Relaxed point defects in In3AlO6 (R3)

Each is one defect in a periodic cell, named by the atoms that it adds and removes. Nearby atoms may have rearranged, and its site needn't be the most stable one. Unless it was free, the lattice is the bulk crystal's, which may come from another functional.

One O vacancy (Al8In24O47, charge +2), loosely relaxed in r2SCAN:
79
Lattice="-5.3265 -9.2257 0 -10.6529 0 0 -5.3265 -3.0752 -9.3814" pbc="T T T"
Al -15.965 -9.211 -9.165
Al -10.661 -9.217 -9.165
Al -8.018 -4.618 -9.17
Al -13.316 -4.611 -9.13
O -17.645 -9.352 -8.287
O -9.637 -10.6 -8.213
O -14.996 -10.55 -8.206
O -12.293 -9.421 -8.203
O -15.307 -7.679 -8.217
O -9.983 -7.707 -8.231
O -12.333 -5.957 -8.209
O -6.989 -5.912 -8.207
O -9.654 -4.807 -8.221
O -12.669 -3.068 -8.167
O -7.391 -3.081 -8.224
O -14.944 -4.756 -8.145
In -5.418 -3.077 -7.625
In -13.316 -7.699 -7.473
In -7.987 -7.637 -7.495
In -10.628 -3.074 -7.485
In -18.551 -10.641 -6.838
In -13.289 -10.761 -6.681
In -15.973 -6.152 -6.681
In -10.654 -6.164 -6.708
O -11.29 -11.096 -5.811
O -16.812 -11.047 -5.766
O -8.674 -9.044 -5.783
O -17.148 -7.636 -5.77
O -8.786 -6.442 -5.768
O -11.358 -4.402 -5.768
O -5.931 -4.334 -5.763
O -9.149 -3.012 -5.758
O -13.999 -9.032 -5.745
O -11.824 -7.629 -5.744
O -14.116 -6.441 -5.74
In -10.636 -9.219 -5.058
In -7.996 -4.631 -5.066
In -15.977 -9.231 -5.041
In -13.224 -4.756 -4.946
Al -7.974 -7.692 -4.468
Al -10.648 -3.081 -4.465
Al -13.309 -7.738 -4.448
Al -5.494 -3.079 -4.352
O -4.311 -4.369 -3.653
O -7.299 -6.137 -3.561
O -12.349 -3.269 -3.575
O -4.625 -1.608 -3.606
O -12.314 -9.084 -3.541
O -7.001 -9.03 -3.536
O -14.965 -7.88 -3.519
O -9.632 -7.891 -3.543
O -12.651 -6.214 -3.475
O -9.676 -4.432 -3.544
O -7.071 -3.242 -3.52
O -10.016 -1.554 -3.53
In -10.633 -6.17 -2.776
In -5.319 -6.152 -2.789
In -2.656 -1.531 -2.777
In -8.048 -1.516 -2.733
In -16.005 -9.214 -2.011
In -10.651 -9.234 -2.022
In -13.3 -4.606 -1.965
In -8.012 -4.612 -1.999
O -8.796 -9.509 -1.086
O -11.335 -7.486 -1.066
O -14.501 -6.087 -1.086
O -9.158 -6.09 -1.067
O -11.43 -4.875 -1.087
O -6.118 -4.877 -1.108
O -3.375 -2.864 -1.076
O -11.823 -1.475 -1.051
O -6.506 -1.459 -1.055
O -14.147 -9.5 -1.034
O -6.029 -7.477 -1.042
O -8.69 -2.855 -1.036
In -13.309 -7.685 -0.423
In -8.013 -7.687 -0.355
In -10.652 -3.072 -0.336
In -5.348 -3.072 -0.344

One O vacancy (Al8In24O47, charge +1, atomic moments summing to 0.6 μB), relaxed in r2SCAN:
79
Lattice="-5.3265 -9.2257 0 -10.6529 0 0 -5.3265 -3.0752 -9.3814" pbc="T T T"
Al -15.981 -9.229 -9.153
Al -10.659 -9.221 -9.168
Al -13.312 -4.621 -9.151
Al -8.005 -4.628 -9.162
O -14.98 -10.56 -8.217
O -9.662 -10.593 -8.224
O -17.635 -9.434 -8.214
O -12.3 -9.415 -8.213
O -15.314 -7.695 -8.218
O -9.978 -7.71 -8.231
O -12.327 -5.964 -8.227
O -7 -5.949 -8.202
O -14.956 -4.776 -8.178
O -9.648 -4.801 -8.225
O -12.635 -3.098 -8.222
O -7.36 -3.087 -8.222
In -5.385 -3.081 -7.574
In -13.318 -7.69 -7.477
In -7.982 -7.712 -7.479
In -10.629 -3.068 -7.477
In -18.641 -10.824 -6.694
In -13.286 -10.756 -6.686
In -15.978 -6.155 -6.687
In -10.649 -6.156 -6.708
O -11.325 -11.083 -5.787
O -16.761 -11.044 -5.764
O -8.667 -9.056 -5.767
O -13.995 -9.014 -5.754
O -17.144 -7.63 -5.756
O -11.818 -7.63 -5.761
O -8.783 -6.451 -5.767
O -14.109 -6.41 -5.761
O -11.33 -4.399 -5.767
O -5.942 -4.344 -5.754
O -9.126 -3.012 -5.756
In -10.635 -9.211 -5.053
In -13.309 -4.586 -5.07
In -7.994 -4.638 -5.065
In -15.973 -9.229 -5.049
Al -13.307 -7.679 -4.469
Al -7.976 -7.695 -4.466
Al -10.642 -3.078 -4.467
Al -5.483 -3.071 -4.35
O -7.305 -6.14 -3.553
O -4.345 -4.362 -3.608
O -12.322 -3.25 -3.551
O -4.639 -1.59 -3.583
O -12.316 -9.043 -3.543
O -6.998 -9.028 -3.527
O -14.964 -7.864 -3.532
O -9.636 -7.88 -3.535
O -12.653 -6.138 -3.546
O -9.67 -4.428 -3.537
O -7.07 -3.241 -3.52
O -10 -1.544 -3.527
In -10.658 -6.156 -2.785
In -5.319 -6.148 -2.79
In -2.656 -1.531 -2.774
In -8.033 -1.503 -2.749
In -15.992 -9.214 -2.008
In -10.654 -9.227 -2.013
In -13.307 -4.611 -2.018
In -8.013 -4.614 -2
O -8.794 -9.509 -1.079
O -11.349 -7.479 -1.075
O -6.032 -7.472 -1.059
O -14.49 -6.089 -1.085
O -9.166 -6.093 -1.072
O -11.458 -4.89 -1.064
O -6.123 -4.88 -1.1
O -3.361 -2.87 -1.08
O -6.499 -1.481 -1.082
O -14.133 -9.494 -1.047
O -8.698 -2.858 -1.05
O -11.82 -1.473 -1.047
In -13.31 -7.683 -0.355
In -8.007 -7.688 -0.357
In -10.661 -3.082 -0.34
In -5.329 -3.077 -0.348

One Al vacancy (Al7In24O48, charge -3), loosely relaxed in r2SCAN:
79
Lattice="-5.3265 -9.2257 0 -10.6529 0 0 -5.3265 -3.0752 -9.3814" pbc="T T T"
Al -15.98 -9.226 -9.176
Al -10.644 -9.234 -9.158
Al -13.329 -4.618 -9.157
Al -7.988 -4.601 -9.157
O -12.339 -9.379 -8.294
O -7.012 -5.997 -8.296
O -12.607 -3.074 -8.295
O -15.026 -10.584 -8.238
O -9.679 -10.574 -8.23
O -17.63 -9.371 -8.237
O -15.28 -7.72 -8.239
O -9.999 -7.688 -8.216
O -12.311 -5.947 -8.215
O -14.969 -4.78 -8.23
O -9.645 -4.814 -8.214
O -7.309 -3.094 -8.231
In -13.275 -7.679 -7.467
In -8.019 -7.657 -7.467
In -10.666 -3.116 -7.467
In -5.327 -3.076 -7.233
In -13.395 -10.756 -6.748
In -18.596 -10.701 -6.748
In -15.947 -6.224 -6.748
In -10.653 -6.151 -6.643
O -11.579 -10.926 -5.906
O -6.061 -4.568 -5.911
O -14.324 -2.964 -5.907
O -16.747 -11.022 -5.783
O -14.042 -8.994 -5.782
O -8.695 -8.978 -5.773
O -17.152 -7.664 -5.783
O -11.789 -7.685 -5.764
O -14.079 -6.435 -5.774
O -8.757 -6.369 -5.764
O -11.415 -4.401 -5.764
O -9.187 -3.043 -5.774
In -10.644 -9.363 -5.002
In -15.98 -9.226 -5.019
In -13.439 -4.553 -5.002
In -7.877 -4.536 -5.001
Al -13.292 -7.688 -4.477
Al -8.004 -7.667 -4.477
Al -10.665 -3.097 -4.477
O -12.361 -9.022 -3.52
O -7.003 -9.027 -3.538
O -14.968 -7.871 -3.538
O -9.631 -7.811 -3.546
O -12.603 -6.201 -3.55
O -7.311 -6.193 -3.523
O -9.722 -4.435 -3.548
O -12.284 -3.233 -3.519
O -9.985 -1.549 -3.54
O -4.158 -4.563 -3.399
O -7.199 -3.341 -3.398
O -4.621 -1.317 -3.398
In -10.653 -6.149 -2.819
In -5.328 -6.118 -2.803
In -7.962 -1.553 -2.802
In -2.691 -1.554 -2.802
In -15.979 -9.226 -2.021
In -10.646 -9.189 -1.978
In -13.288 -4.638 -1.978
In -8.024 -4.625 -1.979
O -14.118 -9.515 -1.098
O -11.373 -7.456 -1.068
O -6.008 -7.471 -1.098
O -9.164 -6.121 -1.069
O -11.423 -4.877 -1.069
O -11.833 -1.467 -1.098
O -8.79 -9.483 -1.012
O -14.47 -6.099 -1.012
O -6.123 -4.898 -1.049
O -8.7 -2.873 -1.012
O -3.351 -2.857 -1.049
O -6.505 -1.474 -1.048
In -13.345 -7.712 -0.353
In -7.955 -7.701 -0.354
In -5.327 -3.076 -0.38
In -10.66 -3.039 -0.354

One Al vacancy (Al7In24O48, charge -2, atomic moments summing to 0.9 μB), loosely relaxed in r2SCAN:
79
Lattice="-5.3265 -9.2257 0 -10.6529 0 0 -5.3265 -3.0752 -9.3814" pbc="T T T"
Al -15.979 -9.225 -9.174
Al -10.651 -9.232 -9.156
Al -13.326 -4.615 -9.155
Al -7.988 -4.609 -9.156
O -12.339 -9.385 -8.283
O -7.007 -5.991 -8.279
O -12.617 -3.072 -8.281
O -15.024 -10.588 -8.244
O -9.679 -10.573 -8.233
O -17.634 -9.369 -8.241
O -15.278 -7.716 -8.243
O -10.002 -7.689 -8.217
O -12.313 -5.945 -8.217
O -14.972 -4.779 -8.232
O -9.644 -4.813 -8.216
O -7.312 -3.096 -8.236
In -13.277 -7.679 -7.468
In -8.018 -7.657 -7.467
In -10.668 -3.114 -7.466
In -5.327 -3.073 -7.267
In -13.388 -10.755 -6.738
In -18.598 -10.704 -6.739
In -15.949 -6.218 -6.737
In -10.655 -6.148 -6.654
O -11.573 -10.942 -5.899
O -6.049 -4.55 -5.895
O -14.342 -2.956 -5.891
O -16.747 -11.023 -5.779
O -14.038 -8.992 -5.777
O -8.699 -8.982 -5.772
O -17.153 -7.663 -5.778
O -11.793 -7.671 -5.759
O -14.08 -6.43 -5.772
O -8.768 -6.379 -5.754
O -11.407 -4.404 -5.754
O -9.185 -3.043 -5.776
In -10.659 -9.351 -5.033
In -15.978 -9.225 -5.019
In -13.428 -4.551 -5.01
In -7.887 -4.55 -5.019
Al -13.297 -7.684 -4.476
Al -8.001 -7.677 -4.478
Al -10.658 -3.092 -4.478
O -12.345 -9.017 -3.52
O -7.006 -9.03 -3.534
O -14.966 -7.869 -3.533
O -9.641 -7.848 -3.541
O -12.612 -6.187 -3.545
O -7.323 -6.189 -3.521
O -9.695 -4.433 -3.546
O -12.277 -3.247 -3.516
O -9.988 -1.549 -3.536
O -4.174 -4.551 -3.407
O -7.184 -3.321 -3.419
O -4.61 -1.349 -3.419
In -10.652 -6.152 -2.814
In -5.33 -6.124 -2.797
In -2.663 -1.561 -2.79
In -7.973 -1.54 -2.796
In -15.977 -9.224 -2.016
In -10.658 -9.194 -1.974
In -13.289 -4.635 -1.976
In -8.016 -4.626 -1.979
O -14.117 -9.512 -1.092
O -11.374 -7.454 -1.073
O -6.012 -7.472 -1.094
O -9.167 -6.125 -1.078
O -11.418 -4.878 -1.076
O -6.13 -4.896 -1.052
O -11.829 -1.468 -1.089
O -6.501 -1.47 -1.051
O -8.793 -9.491 -1.031
O -14.477 -6.096 -1.021
O -8.694 -2.869 -1.025
O -3.348 -2.861 -1.05
In -13.343 -7.706 -0.353
In -7.962 -7.7 -0.356
In -5.326 -3.077 -0.377
In -10.656 -3.046 -0.353

One In vacancy (Al8In23O48, charge -3), loosely relaxed in r2SCAN:
79
Lattice="-5.3265 -9.2257 0 -10.6529 0 0 -5.3265 -3.0752 -9.3814" pbc="T T T"
Al -10.65 -9.251 -9.205
Al -13.339 -4.6 -9.205
Al -7.965 -4.597 -9.205
Al -15.978 -9.225 -9.137
O -9.658 -10.607 -8.27
O -9.984 -7.841 -8.286
O -12.449 -5.88 -8.286
O -15.006 -4.778 -8.269
O -9.517 -4.723 -8.284
O -12.636 -3.069 -8.251
O -7.286 -3.06 -8.271
O -15.034 -10.63 -8.224
O -12.323 -9.407 -8.249
O -17.665 -9.336 -8.224
O -15.23 -7.704 -8.225
O -6.991 -5.97 -8.25
In -5.324 -3.074 -7.475
In -13.133 -7.596 -7.388
In -8.157 -7.576 -7.387
In -10.664 -3.276 -7.385
In -18.619 -10.754 -6.734
In -13.332 -10.749 -6.734
In -15.981 -6.173 -6.734
O -16.784 -11.014 -5.755
O -11.439 -11.011 -5.794
O -14.026 -9.032 -5.752
O -17.123 -7.632 -5.753
O -6.049 -4.405 -5.794
O -14.466 -3.037 -5.794
O -8.659 -9.06 -5.724
O -11.887 -7.62 -5.666
O -8.761 -6.487 -5.665
O -14.166 -6.423 -5.725
O -11.307 -4.344 -5.664
O -9.128 -2.971 -5.724
In -15.978 -9.225 -5.055
In -10.657 -9.131 -5.1
In -13.231 -4.654 -5.099
In -8.065 -4.666 -5.101
Al -13.307 -7.702 -4.459
Al -7.979 -7.674 -4.458
Al -10.667 -3.076 -4.456
Al -5.325 -3.074 -4.505
O -4.322 -4.414 -3.585
O -6.985 -3.269 -3.584
O -4.664 -1.536 -3.586
O -12.341 -9.047 -3.491
O -6.988 -9.028 -3.527
O -14.974 -7.88 -3.526
O -9.628 -7.896 -3.484
O -12.675 -6.159 -3.487
O -7.295 -6.162 -3.494
O -9.648 -4.391 -3.487
O -12.314 -3.234 -3.488
O -9.989 -1.537 -3.528
In -10.651 -6.15 -2.847
In -5.307 -6.128 -2.811
In -7.979 -1.562 -2.812
In -2.689 -1.53 -2.812
In -10.656 -9.262 -2.005
In -15.977 -9.224 -2.011
In -13.342 -4.589 -2.005
In -7.953 -4.598 -2.007
O -14.104 -9.48 -1.088
O -8.744 -9.476 -1.139
O -11.328 -7.476 -1.08
O -6.042 -7.476 -1.087
O -14.484 -6.138 -1.14
O -9.165 -6.073 -1.082
O -11.459 -4.902 -1.081
O -6.095 -4.853 -1.083
O -3.401 -2.855 -1.083
O -8.726 -2.838 -1.139
O -11.809 -1.495 -1.087
O -6.479 -1.518 -1.084
In -13.283 -7.668 -0.361
In -8.021 -7.67 -0.361
In -10.65 -3.111 -0.361
In -5.323 -3.073 -0.03

One In vacancy (Al8In23O48, charge -2, atomic moments summing to 0.9 μB), loosely relaxed in r2SCAN:
79
Lattice="-5.3265 -9.2257 0 -10.6529 0 0 -5.3265 -3.0752 -9.3814" pbc="T T T"
Al -10.65 -9.251 -9.201
Al -13.337 -4.601 -9.202
Al -7.963 -4.598 -9.204
Al -15.978 -9.221 -9.134
O -9.657 -10.608 -8.268
O -9.987 -7.839 -8.279
O -12.445 -5.878 -8.277
O -15.004 -4.779 -8.266
O -9.517 -4.729 -8.279
O -7.288 -3.06 -8.268
O -15.024 -10.611 -8.22
O -12.323 -9.406 -8.24
O -17.659 -9.347 -8.217
O -15.242 -7.702 -8.221
O -6.991 -5.97 -8.247
O -12.631 -3.071 -8.241
In -5.325 -3.075 -7.479
In -13.162 -7.597 -7.422
In -8.147 -7.591 -7.413
In -10.635 -3.236 -7.449
In -18.629 -10.752 -6.739
In -13.323 -10.754 -6.731
In -15.986 -6.171 -6.734
O -16.78 -11.062 -5.759
O -11.437 -11.012 -5.789
O -14.013 -9.027 -5.751
O -17.14 -7.639 -5.76
O -6.037 -4.402 -5.789
O -14.465 -3.03 -5.787
O -8.661 -9.053 -5.73
O -11.895 -7.628 -5.681
O -8.749 -6.473 -5.681
O -14.163 -6.426 -5.73
O -11.334 -4.326 -5.691
O -9.139 -2.983 -5.736
In -10.65 -9.151 -5.087
In -8.039 -4.65 -5.092
In -13.285 -4.65 -5.071
In -15.977 -9.23 -5.048
Al -7.982 -7.683 -4.451
Al -5.327 -3.071 -4.495
Al -13.323 -7.693 -4.447
Al -10.637 -3.068 -4.431
O -4.329 -4.411 -3.572
O -6.988 -3.266 -3.581
O -4.661 -1.535 -3.58
O -12.334 -9.037 -3.503
O -6.986 -9.04 -3.537
O -14.985 -7.879 -3.534
O -9.633 -7.886 -3.5
O -12.666 -6.156 -3.504
O -7.301 -6.165 -3.501
O -9.656 -4.407 -3.508
O -12.304 -3.247 -3.508
O -9.979 -1.529 -3.533
In -10.651 -6.155 -2.812
In -5.317 -6.128 -2.801
In -7.97 -1.553 -2.802
In -2.685 -1.539 -2.806
In -10.651 -9.263 -2.002
In -15.978 -9.224 -2.003
In -13.344 -4.591 -1.994
In -7.953 -4.597 -2.003
O -14.101 -9.481 -1.089
O -8.743 -9.472 -1.137
O -11.326 -7.48 -1.073
O -6.04 -7.475 -1.087
O -14.483 -6.14 -1.139
O -9.164 -6.069 -1.076
O -11.462 -4.902 -1.077
O -6.097 -4.855 -1.079
O -3.398 -2.853 -1.082
O -8.726 -2.839 -1.14
O -11.811 -1.498 -1.093
O -6.478 -1.515 -1.079
In -13.284 -7.671 -0.36
In -8.015 -7.667 -0.361
In -10.651 -3.108 -0.359
In -5.324 -3.076 -0.033

One interstitial O atom (Al8In24O49, charge -2), loosely relaxed in r2SCAN:
81
Lattice="-5.3265 -9.2257 0 -10.6529 0 0 -5.3265 -3.0752 -9.3814" pbc="T T T"
Al -15.985 -9.245 -9.175
Al -8.01 -4.654 -9.166
Al -13.305 -4.582 -9.142
Al -10.742 -9.264 -9.027
O -9.639 -10.588 -8.283
O -17.647 -9.394 -8.255
O -15.27 -7.715 -8.265
O -14.982 -4.796 -8.25
O -9.674 -4.834 -8.292
O -12.639 -3.037 -8.268
O -15.044 -10.564 -8.223
O -9.937 -7.727 -8.197
O -6.976 -5.983 -8.239
O -7.321 -3.195 -8.162
O -12.354 -5.821 -8.123
O -12.278 -9.715 -7.948
In -13.204 -7.781 -7.622
In -7.966 -7.688 -7.474
In -10.648 -3.087 -7.521
In -5.3 -3.094 -7.459
In -10.637 -6.154 -6.771
In -18.643 -10.775 -6.721
In -15.919 -6.168 -6.716
In -13.183 -10.895 -6.372
O -11.162 -11.023 -5.852
O -14.393 -3.083 -5.852
O -9.251 -3.099 -5.853
O -16.784 -11.038 -5.776
O -8.638 -9.018 -5.76
O -11.784 -7.658 -5.815
O -17.119 -7.627 -5.771
O -14.061 -6.513 -5.839
O -8.787 -6.435 -5.768
O -13.986 -9.064 -5.729
O -6.001 -4.461 -5.692
O -11.298 -4.432 -5.747
In -13.251 -4.678 -5.177
In -15.961 -9.237 -5.065
In -10.612 -9.222 -5.033
In -8.011 -4.627 -5.021
Al -13.291 -7.705 -4.517
Al -7.975 -7.699 -4.477
Al -10.649 -3.073 -4.481
Al -5.379 -3.14 -4.315
O -7.275 -2.776 -4.164
O -4.096 -4.518 -3.734
O -12.58 -6.203 -3.573
O -12.301 -9.005 -3.536
O -6.998 -9.033 -3.544
O -9.625 -7.893 -3.54
O -14.973 -7.831 -3.541
O -7.346 -6.186 -3.543
O -9.634 -4.405 -3.493
O -12.256 -3.245 -3.534
O -4.634 -1.572 -3.5
O -10.022 -1.522 -3.543
In -10.62 -6.162 -2.795
In -5.323 -6.052 -2.849
In -2.641 -1.555 -2.783
In -8.028 -1.495 -2.756
O -6.01 -3.983 -2.456
In -13.303 -4.614 -2.1
In -16.025 -9.153 -2.019
In -10.64 -9.236 -1.99
In -7.947 -4.656 -1.908
O -14.161 -9.454 -1.08
O -8.77 -9.494 -1.058
O -11.392 -7.478 -1.097
O -6.087 -7.389 -1.079
O -9.183 -6.161 -1.08
O -3.949 -5.988 -1.091
O -11.463 -4.892 -1.091
O -3.359 -2.893 -1.083
O -8.69 -2.832 -1.087
O -11.817 -1.466 -1.076
O -6.526 -1.443 -1.059
In -5.417 -3.194 -0.487
In -13.364 -7.622 -0.399
In -10.649 -3.079 -0.382
In -8.004 -7.713 -0.181
O -6.68 -4.927 -0.215

One interstitial O atom (Al8In24O49, charge -1, atomic moments summing to 0.9 μB), loosely relaxed in r2SCAN:
81
Lattice="-5.3265 -9.2257 0 -10.6529 0 0 -5.3265 -3.0752 -9.3814" pbc="T T T"
Al -15.977 -9.233 -9.188
Al -13.31 -4.576 -9.165
Al -7.988 -4.632 -9.18
Al -10.701 -9.264 -9.06
O -15.266 -7.708 -8.275
O -6.973 -5.973 -8.255
O -14.975 -4.779 -8.267
O -12.643 -3.039 -8.254
O -15.005 -10.572 -8.225
O -9.64 -10.584 -8.249
O -17.627 -9.394 -8.245
O -9.952 -7.708 -8.201
O -9.635 -4.806 -8.23
O -7.332 -3.143 -8.225
O -12.325 -5.819 -8.131
O -12.249 -9.665 -7.993
In -13.22 -7.739 -7.606
In -7.964 -7.678 -7.486
In -10.659 -3.087 -7.504
In -5.337 -3.076 -7.501
In -18.63 -10.759 -6.727
In -15.925 -6.167 -6.748
In -10.637 -6.143 -6.691
In -13.317 -10.827 -6.603
O -11.382 -11.057 -5.792
O -16.772 -11.039 -5.78
O -14.011 -9.025 -5.78
O -8.662 -9.015 -5.772
O -17.126 -7.622 -5.78
O -11.802 -7.65 -5.805
O -14.074 -6.463 -5.827
O -8.775 -6.431 -5.77
O -11.328 -4.4 -5.752
O -6.01 -4.435 -5.802
O -9.194 -3.062 -5.788
O -14.46 -3.021 -5.833
In -15.971 -9.23 -5.069
In -10.639 -9.241 -5.068
In -13.294 -4.633 -5.13
In -7.977 -4.627 -5.054
Al -13.301 -7.699 -4.53
Al -7.986 -7.691 -4.48
Al -10.65 -3.08 -4.47
Al -5.316 -3.083 -4.516
O -7.074 -3.14 -3.756
O -4.241 -4.455 -3.713
O -12.315 -9.03 -3.566
O -6.993 -9.027 -3.551
O -14.954 -7.874 -3.558
O -9.648 -7.879 -3.56
O -12.638 -6.178 -3.567
O -4.639 -1.562 -3.552
O -9.988 -1.539 -3.553
O -7.32 -6.175 -3.55
O -9.659 -4.422 -3.525
O -12.297 -3.248 -3.545
In -5.296 -6.152 -2.861
In -10.657 -6.152 -2.797
In -7.989 -1.523 -2.79
In -2.657 -1.537 -2.79
In -13.357 -4.594 -2.06
In -15.994 -9.197 -2.022
In -10.643 -9.231 -2.024
In -7.955 -4.62 -1.996
O -5.837 -4.291 -1.958
O -14.127 -9.465 -1.095
O -8.777 -9.485 -1.083
O -11.371 -7.481 -1.094
O -6.044 -7.419 -1.091
O -9.187 -6.128 -1.106
O -3.905 -6.041 -1.066
O -11.485 -4.888 -1.096
O -3.355 -2.853 -1.069
O -8.676 -2.837 -1.097
O -11.81 -1.47 -1.093
O -6.503 -1.444 -1.063
In -13.337 -7.643 -0.39
In -10.642 -3.084 -0.399
In -7.988 -7.679 -0.295
In -5.369 -3.097 -0.316
O -6.744 -4.988 -0.205

One interstitial Al atom (Al9In24O48, charge +3), loosely relaxed in r2SCAN:
81
Lattice="-5.3265 -9.2257 0 -10.6529 0 0 -5.3265 -3.0752 -9.3814" pbc="T T T"
In -10.654 -6.149 -9.249
Al -10.592 -9.288 -9.099
Al -15.979 -9.227 -9.12
Al -13.406 -4.635 -9.094
Al -7.964 -4.529 -9.099
O -9.609 -10.603 -8.254
O -12.297 -9.326 -8.304
O -7.077 -5.988 -8.305
O -15.032 -4.827 -8.253
O -12.583 -3.137 -8.303
O -7.318 -3.02 -8.255
O -14.979 -10.566 -8.211
O -17.638 -9.422 -8.209
O -15.32 -7.688 -8.211
O -9.997 -7.781 -8.109
O -12.394 -5.901 -8.107
O -9.565 -4.767 -8.109
In -5.327 -3.074 -7.64
In -13.343 -7.694 -7.424
In -7.971 -7.708 -7.424
In -10.646 -3.051 -7.423
In -18.622 -10.771 -6.717
In -13.321 -10.744 -6.717
In -15.995 -6.165 -6.717
In -10.652 -6.153 -6.437
O -11.396 -10.983 -5.912
O -6.099 -4.38 -5.911
O -14.465 -3.094 -5.912
O -16.788 -11.041 -5.729
O -8.672 -9.055 -5.708
O -14.005 -9.023 -5.729
O -17.145 -7.619 -5.728
O -11.857 -7.641 -5.708
O -8.761 -6.45 -5.708
O -14.157 -6.417 -5.708
O -11.339 -4.367 -5.707
O -9.13 -2.985 -5.709
In -15.979 -9.227 -5.033
In -10.65 -9.225 -5.032
In -13.315 -4.618 -5.033
In -7.993 -4.612 -5.031
Al -5.326 -3.077 -4.863
Al -13.325 -7.7 -4.431
Al -7.976 -7.691 -4.43
Al -10.656 -3.063 -4.43
O -4.491 -4.341 -3.587
O -6.838 -3.165 -3.587
O -4.644 -1.72 -3.59
O -12.295 -9.054 -3.505
O -6.981 -8.994 -3.485
O -14.947 -7.907 -3.483
O -9.647 -7.893 -3.507
O -12.665 -6.147 -3.509
O -7.315 -6.122 -3.506
O -9.642 -4.409 -3.507
O -12.342 -3.276 -3.503
O -10.025 -1.549 -3.486
In -10.654 -6.15 -2.761
In -5.317 -6.201 -2.808
In -8.035 -1.521 -2.806
In -2.625 -1.507 -2.809
Al -5.325 -3.076 -2.43
In -15.978 -9.227 -1.966
In -10.648 -9.187 -1.976
In -13.283 -4.635 -1.975
In -8.024 -4.632 -1.973
O -6.016 -4.517 -1.344
O -3.735 -2.956 -1.345
O -6.224 -1.759 -1.348
O -14.064 -9.537 -1.059
O -8.79 -9.534 -1.064
O -11.341 -7.468 -1.058
O -6.016 -7.414 -1.061
O -14.512 -6.072 -1.062
O -9.172 -6.091 -1.058
O -11.446 -4.9 -1.058
O -8.653 -2.85 -1.06
O -11.879 -1.505 -1.062
In -13.297 -7.685 -0.375
In -8.003 -7.674 -0.376
In -10.659 -3.095 -0.376

One interstitial In atom (Al8In25O48, charge +3), loosely relaxed in r2SCAN:
81
Lattice="-5.3265 -9.2257 0 -10.6529 0 0 -5.3265 -3.0752 -9.3814" pbc="T T T"
Al -15.984 -9.257 -9.083
Al -10.631 -9.218 -9.081
Al -13.341 -4.601 -9.082
O -7.123 -5.986 -8.311
O -9.612 -4.68 -8.31
O -7.239 -3.176 -8.307
O -14.943 -10.619 -8.152
O -12.309 -9.417 -8.17
O -15.317 -7.697 -8.174
O -9.97 -7.634 -8.153
O -12.325 -5.955 -8.172
O -15.038 -4.818 -8.151
O -9.626 -10.493 -8.13
O -17.587 -9.484 -8.129
O -12.738 -3.092 -8.133
In -7.979 -7.803 -7.473
In -10.761 -3.033 -7.474
In -5.238 -3.01 -7.472
In -13.318 -7.691 -7.418
In -7.993 -4.616 -6.966
In -18.644 -10.766 -6.603
In -13.328 -10.685 -6.623
In -15.904 -6.186 -6.624
In -10.72 -6.206 -6.623
O -11.301 -4.395 -5.751
O -16.738 -11.058 -5.72
O -11.47 -11.089 -5.748
O -14.037 -8.981 -5.714
O -8.693 -8.972 -5.72
O -11.844 -7.67 -5.713
O -17.182 -7.592 -5.75
O -14.073 -6.426 -5.713
O -8.762 -6.236 -5.739
O -6.207 -4.478 -5.741
O -9.008 -3.14 -5.737
O -14.522 -3.046 -5.719
In -15.986 -9.205 -5.019
In -10.673 -9.245 -5.018
In -13.294 -4.624 -5.019
Al -13.318 -7.691 -4.395
Al -7.987 -7.701 -4.409
In -7.986 -4.613 -4.395
Al -10.665 -3.079 -4.409
Al -5.318 -3.065 -4.406
O -6.974 -9.035 -3.552
O -12.325 -3.285 -3.55
O -4.668 -1.523 -3.55
O -12.329 -9.039 -3.488
O -14.976 -7.871 -3.486
O -9.661 -7.829 -3.544
O -12.644 -6.161 -3.489
O -4.371 -4.455 -3.544
O -9.94 -1.56 -3.545
O -7.339 -6.264 -3.311
O -9.744 -4.355 -3.312
O -6.882 -3.222 -3.311
In -2.662 -1.54 -2.969
In -10.683 -6.175 -2.69
In -5.296 -6.167 -2.689
In -7.996 -1.505 -2.689
In -15.977 -9.232 -2
In -10.653 -9.224 -1.999
In -13.321 -4.618 -2
In -7.993 -4.619 -1.618
O -8.72 -9.443 -1.208
O -3.45 -2.837 -1.209
O -11.807 -1.572 -1.208
O -14.153 -9.5 -0.987
O -11.337 -7.513 -0.986
O -5.982 -7.51 -0.975
O -14.466 -6.064 -0.985
O -9.201 -6.124 -0.965
O -11.499 -4.911 -0.978
O -6.085 -4.912 -0.966
O -8.691 -2.819 -0.967
O -6.492 -1.429 -0.977
In -13.319 -7.691 -0.316
In -7.966 -7.688 -0.329
In -10.663 -3.102 -0.33
In -5.347 -3.061 -0.331
Al -2.667 -1.543 -0.186
